Relaxed surfaces of La3BiO6 (R-3)

Miller indices refer to the conventional cell with roughly a = 10.4 Å, c = 11.7 Å. A slab's termination, or an adsorbate's site, needn't be the most stable one. Unless it was free, the lattice is the bulk crystal's, which may come from another functional.

A (0001) slab (12 Bi, 36 La and 72 O atoms), relaxed in r2SCAN+rVV10:
120
Lattice="10.2274 0 0 0 17.7144 0 0 0 27.5409" pbc="T T F"
Bi 10.219 17.712 7.591
O 8.521 0.196 8.759
O 0.993 1.353 8.777
O 0.661 16.177 8.803
O 9.038 4.304 9.11
O 1.924 5.636 9.069
O 9.487 7.651 9.105
O 4.016 13.288 9.18
O 6.928 14.628 9.194
O 4.328 16.476 9.188
La 5.972 0.453 9.253
La 2.525 3.427 9.301
O 6.283 10.394 9.346
La 1.698 13.816 9.311
O 5.8 7.025 9.361
La 6.767 4.982 9.521
O 3.159 9.152 9.473
La 7.584 12.238 9.456
La 0.897 9.349 9.631
O 3.918 1.508 9.848
O 9.609 13.611 9.903
O 6.865 2.548 10.094
Bi 10.209 5.927 10.131
La 9.219 2.273 10.213
La 3.614 6.972 10.219
La 7.444 8.518 10.188
La 8.73 15.743 10.24
La 2.439 17.423 10.237
La 4.223 11.068 10.264
O 1.738 11.653 10.284
Bi 5.11 14.733 10.278
O 4.417 4.503 10.389
O 9.079 10.5 10.387
O 1.053 3.296 10.93
O 2.33 15.107 10.978
O 6.754 17.009 10.962
O 7.889 6.157 11.068
O 1.335 7.744 11.147
O 6.153 12.636 11.146
Bi 5.081 2.857 11.789
Bi 10.215 11.919 11.806
O 9.29 1.835 12.573
O 3.864 7.217 12.611
O 7.188 8.604 12.6
O 9.055 15.967 12.581
O 2.048 17.593 12.562
O 4.298 10.823 12.654
O 6.188 4.274 13.095
O 0.657 10.216 13.088
La 0.971 3.467 13.229
O 3.371 3.143 13.274
La 7.676 6.26 13.326
La 2.526 15.139 13.299
La 6.707 16.842 13.276
La 1.602 7.915 13.396
La 6.087 12.388 13.431
O 8.471 12.111 13.473
O 1.113 13.235 13.495
O 5.786 1.295 13.605
Bi 0 0 13.77
Bi 5.114 8.857 13.77
O 4.441 16.419 13.935
O 9.114 4.48 14.046
La 4.141 5.326 14.11
O 1.756 5.603 14.068
La 8.625 9.8 14.145
La 7.701 2.576 14.242
La 2.551 11.455 14.215
La 3.52 0.872 14.265
La 9.256 14.247 14.312
O 6.856 14.571 14.267
O 4.039 13.44 14.446
O 9.57 7.499 14.453
O 5.93 6.891 14.887
O 3.04 9.11 14.94
O 6.363 10.497 14.93
O 8.179 0.122 14.979
O 1.172 1.747 14.96
O 0.937 15.879 14.968
Bi 0.012 5.795 15.735
Bi 5.147 14.858 15.752
O 4.074 5.078 16.395
O 8.893 9.97 16.393
O 2.338 11.558 16.473
O 3.474 0.705 16.579
O 7.898 2.608 16.563
O 9.174 14.418 16.611
O 1.149 7.215 17.154
O 5.811 13.212 17.151
La 7.788 0.292 17.304
La 1.497 1.971 17.301
Bi 5.118 2.981 17.262
O 8.49 6.062 17.257
La 6.004 6.646 17.277
La 6.613 10.742 17.321
La 1.008 15.441 17.328
La 2.783 9.197 17.353
Bi 0.018 11.788 17.41
O 3.362 15.166 17.447
O 0.618 4.103 17.638
O 6.309 16.206 17.693
La 9.33 8.365 17.91
La 3.461 12.733 18.02
La 2.643 5.476 18.084
O 7.069 8.562 18.068
La 8.53 3.898 18.23
O 3.944 7.321 18.195
O 4.427 10.69 18.18
La 7.702 14.287 18.24
O 3.299 3.087 18.347
La 4.255 17.261 18.288
O 5.9 1.238 18.353
O 6.212 4.426 18.361
O 0.74 10.063 18.436
O 1.189 13.41 18.431
O 8.303 12.079 18.472
O 9.566 1.537 18.738
O 9.235 16.361 18.764
O 1.706 17.518 18.782
Bi 0.008 0.002 19.95

A (21-34) slab (10 Bi, 30 La and 60 O atoms), relaxed in r2SCAN+rVV10:
100
Lattice="7.1136 0 0 0.477 22.7153 0 0 0 25.7376" pbc="T T F"
O 6.337 12.158 7.74
La 4.995 10.263 7.948
O 4.801 18.066 8.173
O 1.173 6.164 8.326
La 0.474 13.891 8.256
Bi 6.97 18.507 8.361
O 6.373 20.607 8.393
Bi 3.179 6.942 8.455
O 2.916 9.788 8.486
La 4.044 20.329 8.522
O 2.747 14.27 8.642
O 4.33 22.685 8.646
O 6.679 2.467 8.668
La 3.025 16.67 8.803
La 6.225 0.193 8.94
O 3.686 4.919 8.918
O 5.489 8.249 8.861
O 0.568 16.21 8.877
La 1.357 3.914 9.027
O 2.147 18.917 9.109
La 4.986 3.46 10.097
La 7.087 7.272 10.06
O 4.818 11.182 10.217
O 6.377 13.892 10.283
O 6.973 4.785 10.534
O 2.635 7.372 10.47
La 3.942 13.454 10.468
O 6.725 18.546 10.525
O 1.23 22.205 10.523
O 2.645 2.609 10.609
Bi 6.972 11.561 10.601
Bi 3.081 0.405 10.722
O 4.115 15.972 10.666
La 2.86 9.853 10.762
O 3.898 20.549 10.807
O 5.298 1.1 10.961
La 6.558 16.127 11.019
O 0.446 9.441 11.162
La 1.59 19.91 11.222
O 2.105 12.166 11.288
O 4.406 4.414 12.296
O 5.98 7.087 12.313
La 5.132 19.386 12.396
La 6.992 0.558 12.568
La 3.586 6.694 12.591
O 1.068 15.465 12.646
O 3.911 9.069 12.737
O 6.58 11.809 12.701
O 2.835 18.594 12.798
Bi 6.637 4.914 12.869
O 3.802 13.949 12.939
Bi 3.318 16.271 12.869
O 2.248 0.758 13
O 7.171 20.734 13.037
La 2.574 3.133 13.147
O 5.569 17.077 13.091
La 6.281 9.269 13.169
La 1.505 13.157 13.342
O 0.179 2.74 13.425
O 1.754 5.413 13.441
O 4.531 20.377 14.45
La 5.046 12.633 14.516
O 5.713 0.386 14.576
La 7.192 16.415 14.719
O 0.862 8.727 14.776
O 2.739 11.993 14.931
Bi 3.078 9.422 15.015
La 3.776 22.69 14.976
O 3.515 7.218 15.128
O 2.521 16.571 15.071
Bi 6.779 20.981 15.137
O 6.3 5.043 15.203
O 5.406 10.337 15.215
O 7.026 13.996 15.212
O 3.525 2.455 15.267
La 2.695 19.089 15.27
O 7.373 18.65 15.455
O 1.819 21.361 15.521
La 1.174 6.367 15.641
La 6.186 2.556 15.678
O 4.49 13.625 16.628
La 4.803 5.913 16.711
O 2.474 4.908 16.82
La 7.048 9.634 16.797
O 0.67 1.578 16.877
La 3.611 15.873 16.935
O 6.069 16.332 16.86
O 6.594 7.36 17.07
O 2.307 9.858 17.092
O 3.89 18.273 17.095
La 2.593 12.213 17.216
O 3.244 0.039 17.252
Bi 2.981 2.885 17.282
O 0.264 11.935 17.345
O 4.987 3.663 17.411
Bi 6.781 14.035 17.376
La 6.162 18.652 17.482
O 1.836 14.477 17.564
La 1.641 22.28 17.789
O 7.413 20.385 17.997

A (12-32) slab (8 Bi, 24 La and 48 O atoms), relaxed in r2SCAN+rVV10:
80
Lattice="9.8901 0 0 -0.3431 12.4533 0 0 0 26.9272" pbc="T T F"
La 0.638 6.852 8.076
O 0.12 4.773 8.331
La 7.884 0.375 8.46
O 8.869 10.896 8.647
O 6.095 1.654 8.896
O 2.534 0.96 8.993
Bi 4.063 12.317 9.053
La 1.421 2.974 9.167
Bi 4.503 6.185 9.304
O 8.75 7.283 9.26
La 7.28 9.172 9.332
O 5.181 8.214 9.523
O 2.099 6.983 9.634
O 6.273 11.309 9.633
O 9.52 1.329 9.679
O 6.225 4.966 9.697
O 2.815 10.638 9.682
O 3.314 4.019 9.973
La 0.763 11.728 10.021
La 8.37 5.089 10.362
La 5.35 2.937 10.656
La 2.958 8.755 11.003
O 4.648 0.451 11.115
O 0.501 3.837 11.179
O 4.301 6.463 11.411
O 7.362 9.234 11.653
O 0.763 9.947 11.659
O 7.45 3.267 11.836
La 2.402 5.087 11.965
La 6.052 11.265 11.981
Bi 9.295 1.945 12.066
Bi 9.49 8.135 12.052
O 1.363 0.414 12.227
O 7.876 6.177 12.438
O 1.615 7.257 12.637
O 4.478 9.507 12.65
O 4.06 3.246 12.836
La 5.957 7.538 12.839
O 7.977 12.313 12.882
La 3.432 0.847 13.218
La 0.14 11.17 13.709
O 5.143 12.157 14.045
La 7.506 4.478 14.088
O 9.402 8.77 14.091
O 8.985 2.509 14.277
O 1.957 4.759 14.29
O 5.586 5.839 14.489
O 2.209 11.602 14.701
La 7.411 0.751 14.946
Bi 3.973 3.882 14.875
Bi 4.168 10.072 14.861
La 1.17 6.929 14.962
O 6.012 8.75 15.091
O 2.81 2.069 15.268
O 6.101 2.783 15.274
O 9.162 5.553 15.516
O 3.072 8.179 15.748
O 8.815 11.566 15.812
La 0.615 3.262 15.924
La 8.113 9.079 16.271
La 5.093 6.927 16.565
La 2.81 0.289 16.906
O 0.259 7.997 16.955
O 0.757 1.378 17.245
O 7.237 7.05 17.23
O 3.943 10.688 17.248
O 7.19 0.707 17.294
O 1.473 5.033 17.294
O 8.282 3.803 17.404
La 6.183 2.845 17.595
Bi 8.96 5.831 17.623
O 4.713 4.733 17.667
La 2.151 9.042 17.76
O 1.039 11.057 17.934
Bi 9.057 12.152 17.874
O 7.367 10.362 18.031
O 4.594 1.12 18.281
La 5.579 11.642 18.468
O 3.453 7.243 18.596
La 2.935 5.164 18.851

A (10-11) slab (8 Bi, 24 La and 48 O atoms), relaxed in r2SCAN+rVV10:
80
Lattice="7.1136 0 0 0.477 14.2192 0 0 0 29.8506" pbc="T T F"
Bi 0.023 0.424 7.585
O 1.864 1.055 8.147
O 6.218 2.199 8.067
La 3.872 2.235 8.377
O 3.123 7.385 8.501
La 5.183 8.16 8.763
O 7.381 9.024 8.818
O 4.953 10.514 9.281
O 7.386 13.648 9.404
O 4.431 4.03 9.498
La 7.189 11.117 9.534
La 6.808 4.149 9.714
O 6.691 6.431 9.884
La 1.757 7.75 10.118
O 3.939 1.054 10.215
La 1.657 0.476 10.742
O 1.609 3.066 10.819
O 1.853 10.159 10.871
O 4.262 8.358 10.996
Bi 3.949 10.492 11.295
Bi 3.645 3.582 11.598
O 6.481 11.672 11.684
La 5.651 13.9 11.693
O 6.104 4.347 11.857
O 3.354 13.193 12.011
O 3.266 5.593 12.081
La 5.513 6.675 12.065
O 7.088 0.974 12.246
O 0.356 7.924 12.889
La 0.42 3.151 13.244
La 0.71 10.363 13.156
O 3.033 10.375 13.665
O 2.719 3.233 13.78
O 5.228 14.168 14.108
O 4.782 7.108 14.296
La 3.338 12.68 14.443
La 2.921 5.623 14.513
O 0.545 5.161 14.655
Bi 6.914 0.111 14.847
O 0.921 12.144 14.762
Bi 7.075 7.492 15.004
O 6.431 9.679 15.089
O 6.33 2.442 15.196
La 3.954 1.98 15.338
La 4.014 9.142 15.407
O 2.093 0.494 15.554
O 2.124 7.654 15.743
O 4.156 4.37 16.071
O 4.32 11.447 16.185
La 6.455 4.452 16.607
La 6.642 11.459 16.695
O 6.996 13.898 16.962
O 6.901 6.629 17.604
La 1.362 0.928 17.786
O 3.609 2.01 17.769
O 3.999 8.629 17.839
O 0.771 3.256 17.993
La 1.701 7.922 18.158
O 0.871 10.15 18.167
Bi 3.23 4.021 18.253
Bi 3.403 11.33 18.555
O 3.09 13.464 18.855
O 5.266 4.537 19.032
O 5.499 11.663 18.98
La 5.218 7.127 19.108
O 2.936 6.549 19.636
La 5.595 14.072 19.732
O 0.184 1.172 19.967
La 7.181 3.454 20.137
La 7.277 10.705 20.317
O 2.444 3.573 20.352
O 7.08 8.174 20.447
O 2.399 11.308 20.569
O 7.085 12.798 21.033
La 2.169 13.662 21.087
O 3.752 0.218 21.349
La 3.003 5.367 21.474
O 5.011 6.547 21.703
O 0.657 5.404 21.784
Bi 6.852 7.179 22.266

A (0001) slab (20 Bi, 60 La and 120 O atoms), relaxed in r2SCAN+rVV10 with the first 78 atoms held:
200
Lattice="10.2274 0 0 0 17.7144 0 0 0 35.4748" pbc="T T F"
O 9.122 4.488 14.223
O 1.78 5.656 14.223
O 9.553 7.57 14.223
O 4.009 13.345 14.223
O 6.893 14.513 14.223
O 4.439 16.427 14.223
La 3.556 0.945 14.268
La 7.631 2.607 14.268
La 4.154 5.305 14.268
La 8.67 9.802 14.268
La 2.517 11.464 14.268
La 9.268 14.162 14.268
O 8.132 0.249 14.907
O 1.263 1.69 14.907
O 5.946 6.919 14.907
O 3.019 9.106 14.907
O 6.377 10.547 14.907
O 0.832 15.776 14.907
Bi 0 5.905 15.754
Bi 5.114 14.762 15.754
O 3.851 1.262 16.6
O 7.209 2.704 16.6
O 4.282 4.891 16.6
O 8.965 10.12 16.6
O 2.095 11.561 16.6
O 9.395 13.748 16.6
La 7.71 0.345 17.239
La 1.558 2.007 17.239
La 6.073 6.505 17.239
La 2.596 9.202 17.239
La 6.671 10.864 17.239
La 0.96 15.362 17.239
O 0.675 4.239 17.284
O 8.448 6.153 17.284
O 1.105 7.322 17.284
O 5.788 13.096 17.284
O 3.334 15.01 17.284
O 6.219 16.179 17.284
Bi 5.114 2.952 17.737
Bi 0 11.81 17.737
O 9.553 1.665 18.19
La 8.67 3.897 18.235
La 2.517 5.559 18.235
O 4.009 7.44 18.19
La 9.268 8.257 18.235
O 6.893 8.609 18.19
O 4.439 10.523 18.19
La 3.556 12.755 18.235
La 7.631 14.417 18.235
O 9.122 16.297 18.19
La 4.154 17.115 18.235
O 1.78 17.466 18.19
O 5.946 1.014 18.874
O 3.019 3.201 18.874
O 6.377 4.642 18.874
O 0.832 9.871 18.874
O 8.132 12.058 18.874
O 1.263 13.5 18.874
Bi 0 0 19.721
Bi 5.114 8.857 19.721
O 8.965 4.215 20.567
O 2.095 5.656 20.567
O 9.395 7.843 20.567
O 3.851 13.072 20.567
O 7.209 14.513 20.567
O 4.282 16.701 20.567
La 6.073 0.6 21.206
La 2.596 3.298 21.206
La 6.671 4.96 21.206
La 0.96 9.457 21.206
La 7.71 12.155 21.206
La 1.558 13.817 21.206
O 8.448 0.249 21.251
O 1.105 1.417 21.251
O 5.788 7.192 21.251
O 3.334 9.106 21.251
O 6.219 10.274 21.251
O 0.675 16.049 21.251
Bi 10.201 0.01 7.65
O 8.517 0.224 8.837
O 1.004 1.346 8.837
O 0.634 16.164 8.836
O 9.092 4.306 9.136
O 1.901 5.642 9.08
O 9.48 7.603 9.079
O 4 13.301 9.13
O 6.948 14.614 9.168
O 4.342 16.502 9.184
La 5.98 0.464 9.334
La 2.525 3.438 9.321
O 5.843 7.057 9.337
O 3.199 9.111 9.338
O 6.306 10.384 9.311
La 1.692 13.793 9.325
La 0.94 9.317 9.431
La 7.599 12.222 9.422
La 6.793 5.017 9.451
O 3.932 1.512 9.956
O 9.602 13.579 10.048
O 1.76 11.582 10.074
O 6.881 2.581 10.201
O 4.452 4.55 10.206
Bi 0 5.935 10.158
La 3.655 6.968 10.194
La 7.478 8.533 10.199
La 4.209 11.038 10.184
Bi 5.111 14.716 10.241
La 9.247 2.302 10.281
O 9.117 10.459 10.284
La 8.716 15.728 10.275
La 2.451 17.405 10.263
O 1.085 3.342 10.993
O 2.377 15.091 10.986
O 6.727 16.946 11.002
O 7.866 6.139 11.069
O 1.387 7.826 11.06
O 6.11 12.61 11.059
Bi 5.094 2.936 11.775
Bi 0 11.813 11.769
O 9.341 1.894 12.627
O 3.907 7.164 12.62
O 7.177 8.65 12.62
O 4.254 10.744 12.597
O 9.032 16.007 12.598
O 2.086 17.549 12.591
O 6.175 4.313 13.184
O 0.655 10.197 13.223
O 3.366 3.208 13.346
La 0.975 3.503 13.302
La 7.678 6.291 13.316
La 1.604 7.927 13.312
O 8.492 12.047 13.289
La 6.065 12.355 13.326
La 2.539 15.112 13.31
La 6.705 16.808 13.319
O 5.778 1.307 13.389
O 1.106 13.216 13.423
Bi 5.11 8.854 13.719
Bi 0.001 0.004 13.754
Bi -0.001 5.901 21.721
Bi 5.118 14.765 21.756
O 6.861 2.697 22.129
O 4.449 4.597 22.085
O 9.122 10.403 22.052
La 4.162 11.265 22.149
La 9.253 2.402 22.173
La 3.522 6.812 22.155
La 7.689 8.507 22.165
O 1.735 11.572 22.186
La 8.623 15.692 22.163
La 2.55 17.328 22.158
O 4.053 1.592 22.291
O 9.573 13.422 22.251
O 0.887 4.01 22.848
O 8.141 6.07 22.884
O 1.196 7.612 22.876
O 5.973 12.875 22.878
O 3.05 14.969 22.855
O 6.32 16.455 22.855
Bi 5.134 2.969 23.7
Bi 0 11.807 23.706
O 4.118 11.009 24.415
O 8.84 15.793 24.414
O 2.361 17.48 24.406
O 9.142 2.562 24.482
O 3.5 6.673 24.473
O 7.85 8.528 24.489
La 0.981 3.603 25.194
La 7.776 6.214 25.212
La 1.512 7.892 25.2
Bi 5.116 8.903 25.234
O 1.111 13.16 25.191
O 5.775 1.355 25.269
O 3.347 3.324 25.273
La 6.018 12.582 25.29
La 2.749 15.086 25.276
La 6.573 16.651 25.281
Bi 0 17.684 25.317
O 0.625 10.04 25.427
O 8.467 12.037 25.4
O 6.295 4.393 25.518
La 3.434 0.888 26.024
La 9.288 14.302 26.043
La 4.247 5.441 26.141
La 8.536 9.826 26.149
La 2.629 11.397 26.053
O 7.028 14.509 26.137
O 4.384 16.562 26.138
La 7.703 2.467 26.154
O 3.921 13.235 26.164
O 1.136 1.599 26.339
O 5.885 7.117 26.291
O 3.279 9.005 26.307
O 6.227 10.318 26.345
O 8.326 0.263 26.395
O 0.748 16.016 26.395
O 9.224 4.558 26.638
O 1.71 5.681 26.638
O 9.593 7.455 26.639
Bi 0.026 5.894 27.824
